Relaxed surfaces of CaMo2O4 (Pnma)

Miller indices refer to the conventional cell with roughly a = 9.5 Å, b = 3.1 Å, c = 11.3 Å. A slab's termination, or an adsorbate's site, needn't be the most stable one. Unless it was free, the lattice is the bulk crystal's, which may come from another functional.

A (100) slab with H added as an adsorbate (8 Ca, 1 H, 16 Mo and 32 O atoms, net moment 1 μB), relaxed in r2SCAN+U with the first 16 atoms held:
57
Lattice="6.2042 0 0 -3.0777 11.3221 0 0 0 24.3329" pbc="T T F"
Ca 2.322 1.926 6.613
Ca 5.425 1.927 6.611
O 0.758 3.521 6.743
O 3.859 3.521 6.744
O 0.793 0.314 7.301
O 3.896 0.314 7.301
O -0.731 6.452 7.731
O 2.371 6.452 7.733
Mo -0.725 10.16 7.819
Mo 2.378 10.162 7.819
Mo -0.802 4.404 7.978
Mo 2.3 4.404 7.978
O -2.285 8.97 8.408
O 0.817 8.97 8.406
O 2.306 2.436 8.884
O 5.409 2.436 8.884
Mo 0.81 6.96 9.023
Mo 3.915 6.963 9.024
Mo 0.748 1.167 9.436
Mo 3.85 1.17 9.438
O 0.754 4.839 9.393
O 3.858 4.849 9.432
O -0.784 10.991 9.667
O 2.318 10.99 9.669
O -0.743 7.681 10.494
O 2.357 7.679 10.482
Ca -2.324 9.482 10.837
Ca 0.793 9.491 10.833
Ca -0.765 3.891 11.002
Ca 2.303 3.897 10.997
O 0.79 2.007 11.362
O 3.89 2.013 11.362
O 0.755 5.41 12.038
O 3.859 5.361 12.187
Mo -0.772 6.817 12.411
Mo 2.29 6.816 12.398
O -0.789 10.503 12.394
O 2.317 10.507 12.439
Mo 5.444 1.34 12.82
Mo 2.347 1.354 12.814
O 0.783 8.131 12.997
O 3.863 8.11 13.01
O -0.765 3.325 13.427
O 2.361 3.333 13.412
Mo -2.284 10.092 13.822
Mo 0.698 10.105 13.824
Mo 3.908 4.501 14.03
O 0.803 0.786 14.108
O 3.897 0.796 14.125
Mo 0.81 4.485 14.224
O 2.361 6.042 14.548
O -0.759 6.015 14.554
O -0.777 9.204 15.123
Ca 0.754 7.521 15.189
Ca 3.924 7.531 15.192
O 2.315 9.395 15.306
H 2.31 10.063 16.002

A (100) slab with H added as an adsorbate (8 Ca, 1 H, 16 Mo and 32 O atoms, net moment 1 μB), relaxed in r2SCAN+U with the first 16 atoms held:
57
Lattice="6.2042 0 0 -3.0777 11.3221 0 0 0 24.3329" pbc="T T F"
Ca 2.322 1.926 6.613
Ca 5.425 1.927 6.611
O 0.758 3.521 6.743
O 3.859 3.521 6.744
O 0.793 0.314 7.301
O 3.896 0.314 7.301
O -0.731 6.452 7.731
O 2.371 6.452 7.733
Mo -0.725 10.16 7.819
Mo 2.378 10.162 7.819
Mo -0.802 4.404 7.978
Mo 2.3 4.404 7.978
O -2.285 8.97 8.408
O 0.817 8.97 8.406
O 2.306 2.436 8.884
O 5.409 2.436 8.884
Mo 0.812 6.962 9.027
Mo 3.915 6.963 9.026
Mo 0.749 1.165 9.439
Mo 3.847 1.168 9.438
O 0.759 4.837 9.399
O 3.856 4.846 9.44
O -0.785 10.995 9.662
O 2.317 10.997 9.658
O -0.74 7.644 10.496
O 2.359 7.655 10.48
Ca -0.759 3.902 10.916
Ca -2.307 9.468 10.859
Ca 0.783 9.478 10.851
Ca 2.309 3.879 11.029
O 0.791 2.031 11.371
O 3.913 2.031 11.374
O 0.741 5.319 12.102
O 3.899 5.26 12.25
Mo -0.769 6.785 12.434
Mo 2.3 6.788 12.399
O -0.779 10.526 12.399
O 2.324 10.506 12.364
Mo 2.358 1.334 12.841
Mo 5.459 1.259 12.759
O 0.783 8.094 12.945
O 3.873 8.083 12.959
O 2.353 3.317 13.532
Mo -2.338 10.057 13.832
Mo 0.769 10.058 13.838
O -0.756 3.111 13.984
O 0.785 0.787 14.095
O 3.946 0.788 14.098
Mo 3.847 4.546 14.147
Mo 0.858 4.538 14.323
O 2.38 6.049 14.528
O -0.765 6.01 14.592
H 5.438 2.497 14.739
O -0.773 9.217 15.076
O 2.322 9.209 15.083
Ca 0.784 7.61 15.25
Ca 3.897 7.631 15.253

A (100) slab with H added as an adsorbate (8 Ca, 1 H, 16 Mo and 32 O atoms, net moment 1 μB), relaxed in r2SCAN+U with the first 16 atoms held:
57
Lattice="6.2042 0 0 -3.0777 11.3221 0 0 0 24.3329" pbc="T T F"
Ca 2.322 1.926 6.613
Ca 5.425 1.927 6.611
O 0.758 3.521 6.743
O 3.859 3.521 6.744
O 0.793 0.314 7.301
O 3.896 0.314 7.301
O -0.731 6.452 7.731
O 2.371 6.452 7.733
Mo -0.725 10.16 7.819
Mo 2.378 10.162 7.819
Mo -0.802 4.404 7.978
Mo 2.3 4.404 7.978
O -2.285 8.97 8.408
O 0.817 8.97 8.406
O 2.306 2.436 8.884
O 5.409 2.436 8.884
Mo 0.812 6.964 9.027
Mo 3.914 6.961 9.025
Mo 0.748 1.169 9.443
Mo 3.847 1.164 9.436
O 0.761 4.847 9.438
O 3.854 4.836 9.399
O -0.785 10.994 9.662
O 2.317 10.997 9.657
O -0.745 7.644 10.496
O 2.36 7.655 10.483
Ca -0.8 3.903 10.917
Ca -2.31 9.478 10.851
Ca 0.782 9.469 10.857
Ca 2.339 3.878 11.026
O 0.787 2.036 11.377
O 3.911 2.019 11.375
O 3.889 5.324 12.104
O 0.718 5.254 12.244
Mo -0.804 6.781 12.428
Mo 2.331 6.787 12.404
O -0.783 10.53 12.402
O 2.317 10.507 12.362
Mo 2.352 1.334 12.842
Mo 5.456 1.26 12.759
O 3.869 8.095 12.943
O 0.782 8.078 12.964
O 2.354 3.316 13.524
Mo -2.343 10.063 13.837
Mo 0.765 10.055 13.835
O -0.69 3.11 13.976
O 0.777 0.793 14.108
O 3.942 0.783 14.089
Mo 0.891 4.56 14.141
Mo 3.881 4.521 14.318
O 2.359 6.041 14.527
O -0.723 6.003 14.599
H -0.626 2.496 14.727
O -0.785 9.214 15.078
O 2.33 9.209 15.093
Ca 0.784 7.627 15.249
Ca 3.897 7.609 15.251

A (100) slab with H added as an adsorbate (8 Ca, 1 H, 16 Mo and 32 O atoms, net moment 1 μB), relaxed in r2SCAN+U with the first 16 atoms held:
57
Lattice="6.2042 0 0 -3.0777 11.3221 0 0 0 24.3329" pbc="T T F"
Ca 2.322 1.926 6.613
Ca 5.425 1.927 6.611
O 0.758 3.521 6.743
O 3.859 3.521 6.744
O 0.793 0.314 7.301
O 3.896 0.314 7.301
O -0.731 6.452 7.731
O 2.371 6.452 7.733
Mo -0.725 10.16 7.819
Mo 2.378 10.162 7.819
Mo -0.802 4.404 7.978
Mo 2.3 4.404 7.978
O -2.285 8.97 8.408
O 0.817 8.97 8.406
O 2.306 2.436 8.884
O 5.409 2.436 8.884
Mo 0.811 6.964 9.026
Mo 3.914 6.967 9.026
Mo 0.747 1.158 9.419
Mo 3.85 1.168 9.436
O 0.754 4.835 9.395
O 3.857 4.847 9.43
O -0.787 10.994 9.665
O 2.318 10.993 9.667
O -0.742 7.682 10.48
O 2.356 7.685 10.476
Ca 0.785 9.497 10.843
Ca -2.316 9.479 10.869
Ca -0.773 3.918 10.996
Ca 2.303 3.916 11
O 0.795 1.965 11.375
O 3.896 2 11.372
O 0.757 5.393 12.044
O 3.852 5.349 12.169
Mo -0.778 6.817 12.408
Mo 2.291 6.819 12.399
O -0.775 10.531 12.427
O 2.304 10.54 12.44
Mo 2.319 1.349 12.797
Mo 5.489 1.354 12.797
O 0.768 8.131 12.948
O 3.871 8.116 12.963
O -0.77 3.315 13.432
O 2.357 3.321 13.43
Mo 0.761 9.997 13.852
Mo -2.338 10.061 13.858
Mo 3.908 4.531 14.027
O 0.805 0.81 14.11
O 3.909 0.817 14.23
Mo 0.802 4.495 14.223
O -0.764 6.019 14.528
O 2.36 6.02 14.522
H 3.906 1.202 15.111
O -0.77 9.19 15.097
O 2.303 9.19 15.094
Ca 3.882 7.58 15.226
Ca 0.782 7.537 15.261

A (100) slab with H added as an adsorbate (8 Ca, 1 H, 16 Mo and 32 O atoms, net moment 1 μB), relaxed in r2SCAN+U with the first 16 atoms held:
57
Lattice="6.2042 0 0 -3.0777 11.3221 0 0 0 24.3329" pbc="T T F"
Ca 2.322 1.926 6.613
Ca 5.425 1.927 6.611
O 0.758 3.521 6.743
O 3.859 3.521 6.744
O 0.793 0.314 7.301
O 3.896 0.314 7.301
O -0.731 6.452 7.731
O 2.371 6.452 7.733
Mo -0.725 10.16 7.819
Mo 2.378 10.162 7.819
Mo -0.802 4.404 7.978
Mo 2.3 4.404 7.978
O -2.285 8.97 8.408
O 0.817 8.97 8.406
O 2.306 2.436 8.884
O 5.409 2.436 8.884
Mo 0.812 6.967 9.027
Mo 3.913 6.966 9.027
Mo 0.747 1.159 9.418
Mo 3.849 1.164 9.432
O 0.755 4.846 9.432
O 3.857 4.837 9.397
O -0.786 10.993 9.666
O 2.318 10.992 9.668
O -0.744 7.686 10.48
O 2.358 7.684 10.484
Ca -2.316 9.489 10.866
Ca 0.786 9.491 10.856
Ca -0.806 3.92 10.996
Ca 2.338 3.918 10.996
O 0.795 1.967 11.368
O 3.896 1.994 11.364
O 3.861 5.4 12.053
O 0.752 5.35 12.18
Mo -0.811 6.824 12.406
Mo 2.326 6.822 12.413
O -0.773 10.528 12.434
O 2.302 10.539 12.445
Mo 2.315 1.346 12.789
Mo 5.492 1.351 12.786
O 0.77 8.123 12.973
O 3.87 8.133 12.955
O -0.745 3.32 13.406
O 2.33 3.317 13.401
Mo 0.762 10.001 13.862
Mo -2.34 10.068 13.869
Mo 0.803 4.51 14.032
O 0.804 0.818 14.113
O 3.908 0.831 14.216
Mo 3.902 4.491 14.198
O -0.745 6.011 14.527
O 2.339 6.01 14.528
H 3.908 1.296 15.06
O -0.778 9.188 15.104
O 2.311 9.188 15.102
Ca 3.884 7.562 15.229
Ca 0.781 7.546 15.257

A (100) slab (8 Ca, 16 Mo and 32 O atoms), relaxed in r2SCAN+U with the first 16 atoms held:
56
Lattice="6.2042 0 0 -3.0777 11.3221 0 0 0 24.3329" pbc="T T F"
Ca 2.322 1.926 6.613
Ca 5.425 1.927 6.611
O 0.758 3.521 6.743
O 3.859 3.521 6.744
O 0.793 0.314 7.301
O 3.896 0.314 7.301
O -0.731 6.452 7.731
O 2.371 6.452 7.733
Mo -0.725 10.16 7.819
Mo 2.378 10.162 7.819
Mo -0.802 4.404 7.978
Mo 2.3 4.404 7.978
O -2.285 8.97 8.408
O 0.817 8.97 8.406
O 2.306 2.436 8.884
O 5.409 2.436 8.884
Mo 0.811 6.967 9.026
Mo 3.914 6.966 9.026
Mo 0.747 1.16 9.43
Mo 3.849 1.16 9.43
O 0.756 4.843 9.427
O 3.858 4.842 9.427
O -0.786 10.992 9.663
O 2.316 10.992 9.663
O -0.745 7.668 10.487
O 2.358 7.668 10.486
Ca -2.317 9.503 10.867
Ca 0.785 9.503 10.867
Ca -0.78 3.843 10.969
Ca 2.322 3.843 10.97
O 0.793 2.008 11.346
O 3.895 2.008 11.346
O 0.753 5.333 12.173
O 3.855 5.333 12.172
Mo -0.792 6.823 12.405
Mo 2.31 6.823 12.404
O -0.784 10.504 12.408
O 2.319 10.504 12.409
Mo 2.35 1.306 12.806
Mo 5.451 1.307 12.807
O 0.768 8.1 12.95
O 3.87 8.1 12.949
O -0.749 3.311 13.424
O 2.352 3.31 13.424
Mo -2.342 10.065 13.859
Mo 0.759 10.065 13.859
Mo 0.81 4.499 14.016
Mo 3.912 4.501 14.015
O 0.807 0.792 14.1
O 3.909 0.791 14.101
O -0.75 5.976 14.533
O 2.352 5.976 14.532
O -0.784 9.18 15.094
O 2.318 9.18 15.094
Ca 0.78 7.587 15.223
Ca 3.882 7.587 15.223
